Relaxed structures: Im-3m Na(100) on I-4 Zr3Te(110)

8 cells of Na(100) on 3 of Zr3Te(110), with [011] along [1-13]; the film is strained by +1.3% and −4.0% in the plane and +2.2% along its normal. The learned potential PET-MAD placed the film on the substrate, for up to three pairs of terminations. DFT then relaxed up to 6 Å on each side of the interface, with the rest of the substrate held and the rest of the film rigid, and the same atoms of each slab alone.

The interface (Na48Te24Zr72), relaxed in r2SCAN+rVV10:
144
Lattice="8.4735 8.0364 0 -8.4735 8.0364 0 0 0 40.96" pbc="T T F"
Te 1.093 1.332 6.737
Te -1.731 9.369 6.737
Te 3.917 9.369 6.737
Te -4.088 6 7.285
Te 1.561 6 7.285
Te -1.263 14.037 7.285
Zr -4.564 8.971 7.685
Zr 1.085 8.971 7.685
Zr 6.734 8.971 7.685
Zr -6.937 6.733 8.027
Zr -1.288 6.733 8.027
Zr 4.361 6.733 8.027
Zr 0.137 3.671 8.305
Zr -2.687 11.708 8.305
Zr 2.962 11.708 8.305
Zr -2.846 4.289 9.65
Zr 2.803 4.289 9.65
Zr -0.021 12.326 9.65
Zr -6.947 9.325 9.78
Zr -1.298 9.325 9.78
Zr 4.351 9.325 9.78
Zr -4.368 7.059 10.111
Zr 1.281 7.059 10.111
Zr 6.93 7.059 10.111
Te -1.279 1.967 10.313
Te -4.104 10.004 10.313
Te 1.545 10.004 10.313
Te -1.548 6.625 10.87
Te 4.101 6.625 10.87
Te 1.276 14.661 10.87
Zr 0.214 4.206 11.389
Zr -2.61 12.243 11.389
Zr 3.039 12.243 11.389
Zr 0.075 0.776 12.641
Zr -2.75 8.812 12.641
Zr 2.899 8.812 12.641
Zr 2.609 2.53 12.724
Zr -0.216 10.566 12.724
Zr 5.433 10.566 12.724
Zr -3.04 5.507 13.057
Zr 2.609 5.507 13.057
Zr -5.574 7.26 13.14
Zr 0.075 7.26 13.14
Zr 5.724 7.26 13.14
Zr -0.216 13.543 13.057
Zr 0.216 3.852 14.379
Zr -2.609 11.888 14.379
Zr 3.04 11.888 14.379
Te -4.367 9.477 14.949
Te 1.282 9.477 14.949
Te 6.931 9.477 14.949
Te -1.282 6.077 15.468
Te 4.367 6.077 15.468
Te 1.543 14.113 15.468
Zr -7.184 9.02 15.619
Zr -1.535 9.02 15.619
Zr 4.114 9.02 15.619
Zr -4.114 6.747 15.925
Zr 1.535 6.747 15.925
Zr -1.289 14.783 15.925
Zr -2.899 3.769 16.133
Zr 2.75 3.769 16.133
Zr -0.075 11.805 16.133
Zr -0.056 4.273 17.642
Zr -2.894 12.316 17.64
Zr 2.759 12.303 17.659
Zr -1.298 1.287 17.887
Zr -4.123 9.291 17.907
Zr 1.523 9.336 17.887
Zr -1.534 7.07 18.235
Zr 4.132 7.074 18.24
Te 1.552 1.96 18.297
Zr -7.152 7.061 18.253
Te -1.281 10.021 18.281
Te 4.364 10.005 18.328
Te 1.308 6.612 18.848
Te -4.351 6.567 18.912
Te -1.502 14.634 18.851
Zr -2.582 4.16 19.446
Zr 3.027 4.17 19.434
Zr 0.24 12.192 19.466
Zr -5.561 8.837 20.643
Zr 0.053 8.847 20.595
Zr 5.772 8.844 20.633
Zr -0.122 2.473 20.696
Zr -2.987 10.517 20.671
Zr 2.668 10.449 20.788
Zr 5.421 5.419 20.925
Zr -0.173 5.404 20.95
Zr 2.623 13.431 21.099
Zr 0.095 15.143 21.241
Zr -2.694 7.124 21.251
Zr 2.88 7.071 21.267
Zr -2.818 3.775 22.176
Zr 2.752 3.884 22.19
Zr -0.151 11.801 22.165
Na 0.435 8.438 23.66
Na 4.915 8.583 23.71
Na -2.873 9.672 23.736
Na -0.335 1.536 23.76
Na -5.837 8.504 23.777
Na -0.048 4.939 24.104
Na -2.944 13.138 24.079
Na -4.056 5.935 24.318
Na 2.654 10.97 24.36
Na 0.892 13.93 24.514
Na 2.714 6.614 25.25
Na 2.723 3.212 25.742
Na -2.158 3.173 26.001
Na -1.002 11.146 25.958
Na -1.578 7.159 26.112
Na 6.843 7.258 26.287
Na 0.771 1.06 27.723
Na -3.847 9.078 27.746
Na 0.83 8.997 27.789
Na 4.372 9.07 27.783
Na 0.555 5.043 27.945
Na -4.118 5.186 27.86
Na 4.772 5.026 27.968
Na 0.725 13.169 28.023
Na -1.604 3.065 30.226
Na 2.633 3.065 30.226
Na -5.84 7.084 30.226
Na -1.604 7.084 30.226
Na 2.633 7.084 30.226
Na 6.87 7.084 30.226
Na -1.604 11.102 30.226
Na 2.633 11.102 30.226
Na 0.517 1.058 32.334
Na -3.72 5.077 32.334
Na 0.517 5.077 32.334
Na 4.754 5.077 32.334
Na -3.72 9.095 32.334
Na 0.517 9.095 32.334
Na 4.754 9.095 32.334
Na 0.517 13.113 32.334
Na -1.596 3.07 34.546
Na 2.641 3.07 34.546
Na -5.833 7.088 34.546
Na -1.596 7.088 34.546
Na 2.64 7.088 34.546
Na 6.877 7.088 34.546
Na -1.596 11.106 34.546
Na 2.64 11.106 34.546

The strained slab of Im-3m Na(100) alone (Na48), relaxed in r2SCAN+rVV10:
48
Lattice="8.4735 8.0364 0 -8.4735 8.0364 0 0 0 24" pbc="T T F"
Na 0.509 1.042 6.401
Na -3.728 5.061 6.401
Na 0.509 5.061 6.401
Na 4.746 5.061 6.401
Na -3.728 9.079 6.401
Na 0.509 9.079 6.401
Na 4.746 9.079 6.401
Na 0.509 13.097 6.401
Na -1.611 3.051 8.627
Na 2.626 3.051 8.627
Na -5.848 7.069 8.627
Na -1.611 7.069 8.627
Na 2.626 7.069 8.627
Na 6.862 7.069 8.627
Na -1.611 11.087 8.627
Na 2.626 11.087 8.627
Na 0.506 1.041 10.815
Na -3.731 5.059 10.815
Na 0.506 5.059 10.815
Na 4.743 5.059 10.815
Na -3.731 9.077 10.815
Na 0.506 9.077 10.815
Na 4.743 9.077 10.815
Na 0.506 13.095 10.815
Na -1.613 3.049 13.054
Na 2.624 3.049 13.054
Na -5.849 7.068 13.054
Na -1.613 7.067 13.054
Na 2.624 7.067 13.054
Na 6.861 7.068 13.054
Na -1.613 11.086 13.054
Na 2.624 11.086 13.054
Na 0.508 1.042 15.162
Na -3.728 5.06 15.162
Na 0.508 5.06 15.162
Na 4.745 5.06 15.162
Na -3.728 9.079 15.162
Na 0.508 9.079 15.162
Na 4.745 9.079 15.162
Na 0.508 13.097 15.162
Na -1.605 3.053 17.374
Na 2.632 3.053 17.374
Na -5.842 7.072 17.374
Na -1.605 7.072 17.374
Na 2.632 7.072 17.374
Na 6.868 7.072 17.374
Na -1.605 11.09 17.374
Na 2.632 11.09 17.374

The interface (Na48Te24Zr72), relaxed in r2SCAN+rVV10:
144
Lattice="8.4735 8.0364 0 -8.4735 8.0364 0 0 0 40.32" pbc="T T F"
Te -1.279 2.056 6.825
Te -4.104 10.092 6.825
Te 1.545 10.092 6.825
Zr -3.053 4.407 6.851
Zr 2.596 4.407 6.851
Zr -0.228 12.444 6.851
Zr -6.957 9.44 7.038
Zr -1.308 9.44 7.038
Zr 4.341 9.44 7.038
Zr -4.266 7.238 7.5
Zr 1.383 7.237 7.5
Zr 7.032 7.238 7.5
Te -1.436 6.648 7.727
Te 4.213 6.648 7.727
Te 1.389 14.684 7.727
Zr 0.212 4.184 8.419
Zr -2.613 12.22 8.419
Zr 3.036 12.22 8.419
Zr 0.064 0.875 9.611
Zr 2.692 2.586 9.606
Zr -2.761 8.912 9.611
Zr 2.888 8.912 9.611
Zr -0.133 10.622 9.606
Zr 5.516 10.622 9.606
Zr -3.027 5.569 10.034
Zr 2.622 5.569 10.034
Zr -0.203 13.605 10.034
Zr -5.593 7.304 10.168
Zr 0.056 7.304 10.168
Zr 5.705 7.304 10.168
Zr 0.216 3.852 11.36
Zr -2.609 11.888 11.36
Zr 3.04 11.888 11.36
Te -4.367 9.477 11.93
Te 1.282 9.477 11.93
Te 6.931 9.477 11.93
Te -1.282 6.077 12.449
Te 4.367 6.077 12.449
Te 1.543 14.113 12.449
Zr -7.184 9.02 12.6
Zr -1.535 9.02 12.6
Zr 4.114 9.02 12.6
Zr -4.114 6.747 12.906
Zr 1.535 6.747 12.906
Zr -1.289 14.783 12.906
Zr -2.899 3.769 13.113
Zr 2.75 3.769 13.113
Zr -0.075 11.805 13.113
Zr -0.075 4.268 14.665
Zr -2.899 12.304 14.665
Zr 2.75 12.304 14.665
Zr -1.289 1.29 14.873
Zr -4.114 9.326 14.873
Zr 1.535 9.326 14.873
Zr -7.184 7.053 15.179
Zr -1.535 7.053 15.179
Zr 4.114 7.053 15.179
Te 1.543 1.96 15.33
Te -1.282 9.996 15.33
Te 4.367 9.996 15.33
Te -4.367 6.596 15.849
Te 1.282 6.596 15.849
Te 6.931 6.596 15.849
Zr -2.599 4.191 16.386
Zr 3.048 4.188 16.395
Zr 0.222 12.23 16.382
Zr -5.587 8.788 17.635
Zr 0.039 8.778 17.607
Zr 5.688 8.798 17.624
Zr -0.199 2.478 17.747
Zr -3.039 10.516 17.735
Zr 2.604 10.514 17.74
Zr -0.175 5.481 18.114
Zr 5.461 5.477 18.102
Zr 2.64 13.511 18.121
Zr 0.068 15.261 18.149
Zr -2.79 7.204 18.184
Zr 2.886 7.205 18.161
Zr -2.603 3.872 19.369
Zr 3.049 3.867 19.39
Zr 0.173 11.912 19.363
Te 1.387 1.386 20.032
Te -1.488 9.425 19.985
Te 4.173 9.466 20.044
Zr 1.324 8.908 20.352
Zr 6.989 8.986 20.37
Zr -4.288 8.895 20.518
Te -1.301 14.134 20.648
Te 1.556 6.051 20.74
Te -4.106 5.987 20.8
Zr -6.95 6.62 20.819
Zr -1.305 6.623 20.815
Zr 4.348 6.663 20.829
Zr -0.087 3.687 20.886
Zr -2.933 11.743 20.907
Zr 2.589 11.712 20.929
Na -2.663 3.67 22.779
Na 2.83 4.037 22.821
Na -0.644 9.413 22.971
Na -0.215 12.577 23.035
Na -6.437 8.91 23.25
Na 3.115 8.944 23.252
Na 6.936 8.32 23.46
Na -5.534 5.261 23.922
Na -3.095 7.292 23.862
Na 0.441 6.303 23.952
Na 4.908 6.074 24.485
Na -3.338 10.63 24.546
Na 0.072 2.869 25.013
Na 1.035 10.706 25.547
Na 0.534 14.735 25.604
Na 4.749 10.511 25.729
Na 2.679 4.404 26.959
Na -1.695 5.038 26.978
Na 2.639 8.026 27.035
Na -1.444 8.607 27.019
Na -5.421 8.665 26.953
Na -1.656 12.504 27.203
Na 6.866 8.523 27.393
Na 2.854 12.819 27.505
Na 0.601 2.559 29.554
Na -3.636 6.578 29.554
Na 0.601 6.578 29.554
Na 4.838 6.578 29.554
Na -3.636 10.596 29.554
Na 0.601 10.596 29.554
Na 4.838 10.596 29.554
Na 0.601 14.614 29.554
Na -1.515 4.571 31.662
Na 2.722 4.571 31.662
Na -5.752 8.589 31.662
Na -1.515 8.589 31.662
Na 2.722 8.589 31.662
Na 6.959 8.589 31.662
Na -1.515 12.607 31.662
Na 2.722 12.607 31.662
Na 0.609 2.564 33.874
Na -3.628 6.582 33.874
Na 0.609 6.582 33.874
Na 4.845 6.582 33.874
Na -3.628 10.6 33.874
Na 0.609 10.6 33.874
Na 4.845 10.6 33.874
Na 0.609 14.618 33.874

The interface (Na48Te24Zr72), relaxed in r2SCAN+rVV10:
144
Lattice="8.4735 8.0364 0 -8.4735 8.0364 0 0 0 40.96" pbc="T T F"
Zr 0.011 4.141 6.683
Zr -2.813 12.177 6.683
Zr 2.836 12.177 6.683
Zr 0.082 0.983 7.57
Zr -2.743 9.02 7.57
Zr 2.906 9.02 7.57
Zr 2.541 2.519 7.823
Zr -0.283 10.556 7.823
Zr 5.366 10.556 7.823
Zr -3.012 5.459 8.137
Zr 2.637 5.459 8.137
Zr -5.61 7.15 8.141
Zr 0.039 7.15 8.141
Zr 5.688 7.15 8.141
Zr -0.187 13.496 8.137
Zr 0.198 3.811 9.45
Zr -2.627 11.847 9.45
Zr 3.022 11.847 9.45
Te -4.341 9.396 9.939
Te 1.308 9.396 9.939
Te 6.957 9.396 9.939
Te -1.306 6.025 10.517
Te 4.343 6.024 10.517
Te 1.519 14.061 10.517
Zr -7.161 8.934 10.572
Zr -1.512 8.934 10.572
Zr 4.137 8.934 10.572
Zr -4.139 6.682 10.931
Zr 1.51 6.682 10.931
Zr -1.314 14.718 10.931
Zr -2.881 3.692 11.145
Zr 2.768 3.692 11.145
Zr -0.057 11.729 11.145
Zr -0.075 4.268 12.681
Zr -2.899 12.304 12.681
Zr 2.75 12.304 12.681
Zr -1.289 1.29 12.889
Zr -4.114 9.326 12.889
Zr 1.535 9.326 12.889
Zr -7.184 7.053 13.195
Zr -1.535 7.053 13.195
Zr 4.114 7.053 13.195
Te 1.543 1.96 13.345
Te -1.282 9.996 13.345
Te 4.367 9.996 13.345
Te -4.367 6.596 13.864
Te 1.282 6.596 13.864
Te 6.931 6.596 13.864
Zr -2.609 4.185 14.435
Zr 3.04 4.185 14.435
Zr 0.216 12.221 14.435
Zr -5.574 8.812 15.674
Zr 0.075 8.812 15.674
Zr 5.724 8.812 15.674
Zr -0.216 2.53 15.757
Zr -3.04 10.566 15.757
Zr 2.609 10.566 15.757
Zr -0.216 5.507 16.09
Zr 5.433 5.507 16.09
Zr 2.609 13.543 16.09
Zr -2.75 7.26 16.173
Zr 2.899 7.26 16.173
Zr 0.075 15.297 16.173
Zr 3.028 3.839 17.414
Zr -2.626 3.857 17.394
Zr 0.194 11.896 17.404
Te 1.274 1.42 17.94
Te -1.55 9.459 17.959
Te 4.105 9.465 17.971
Te 1.507 6.097 18.45
Te -4.163 6.105 18.465
Te -1.339 14.155 18.451
Zr 1.288 9.031 18.71
Zr -4.353 9.039 18.754
Zr 6.943 9.066 18.755
Zr -7.017 6.765 19.048
Zr -1.356 6.753 19.026
Zr 4.287 6.771 19.059
Zr 2.757 11.807 19.149
Zr -0.039 3.781 19.156
Zr -2.86 11.807 19.169
Zr -2.812 4.283 20.453
Zr 2.91 4.327 20.476
Zr 0.016 12.366 20.488
Zr -6.954 9.425 20.784
Zr -1.333 9.387 20.84
Zr 4.354 9.448 20.87
Zr 1.167 7.051 21.11
Zr 6.803 7.094 21.117
Zr -4.467 7.051 21.165
Te 1.495 10.048 21.484
Te -1.244 2.07 21.567
Te -4.14 10.033 21.578
Te -1.623 6.603 22.03
Te 3.954 6.7 22.106
Te 1.108 14.745 22.069
Na -2.473 12.31 22.897
Na 2.906 12.317 22.896
Na 0.856 4.162 23.003
Na -2.52 4.205 23.91
Na -2.659 8.672 24.122
Na 2.288 8.682 24.107
Na 5.896 8.712 24.129
Na -6.318 8.862 24.085
Na -0.176 14.37 25.107
Na 3.932 6.124 25.443
Na -0.189 6.521 25.442
Na -0.165 10.747 25.358
Na -4.619 6.369 25.81
Na -0.18 2.542 26.099
Na -4.535 10.741 26.136
Na 3.94 10.713 26.27
Na 6.104 8.326 27.802
Na 1.764 8.489 27.832
Na -2.265 8.566 27.825
Na -2.204 12.623 27.834
Na -6.643 8.416 27.928
Na -2.261 4.679 27.967
Na 1.819 4.682 28.026
Na 1.641 12.615 27.98
Na -0.259 2.527 30.276
Na -4.496 6.546 30.276
Na -0.259 6.546 30.276
Na 3.978 6.546 30.276
Na -4.496 10.564 30.276
Na -0.259 10.564 30.276
Na 3.978 10.564 30.276
Na -0.259 14.582 30.276
Na -2.375 4.539 32.384
Na 1.862 4.539 32.384
Na -6.612 8.557 32.384
Na -2.375 8.557 32.384
Na 1.862 8.557 32.384
Na 6.098 8.557 32.384
Na -2.375 12.575 32.384
Na 1.862 12.575 32.384
Na -0.252 2.532 34.596
Na -4.489 6.55 34.596
Na -0.252 6.55 34.596
Na 3.985 6.55 34.596
Na -4.488 10.568 34.596
Na -0.252 10.568 34.596
Na 3.985 10.568 34.596
Na -0.252 14.586 34.596
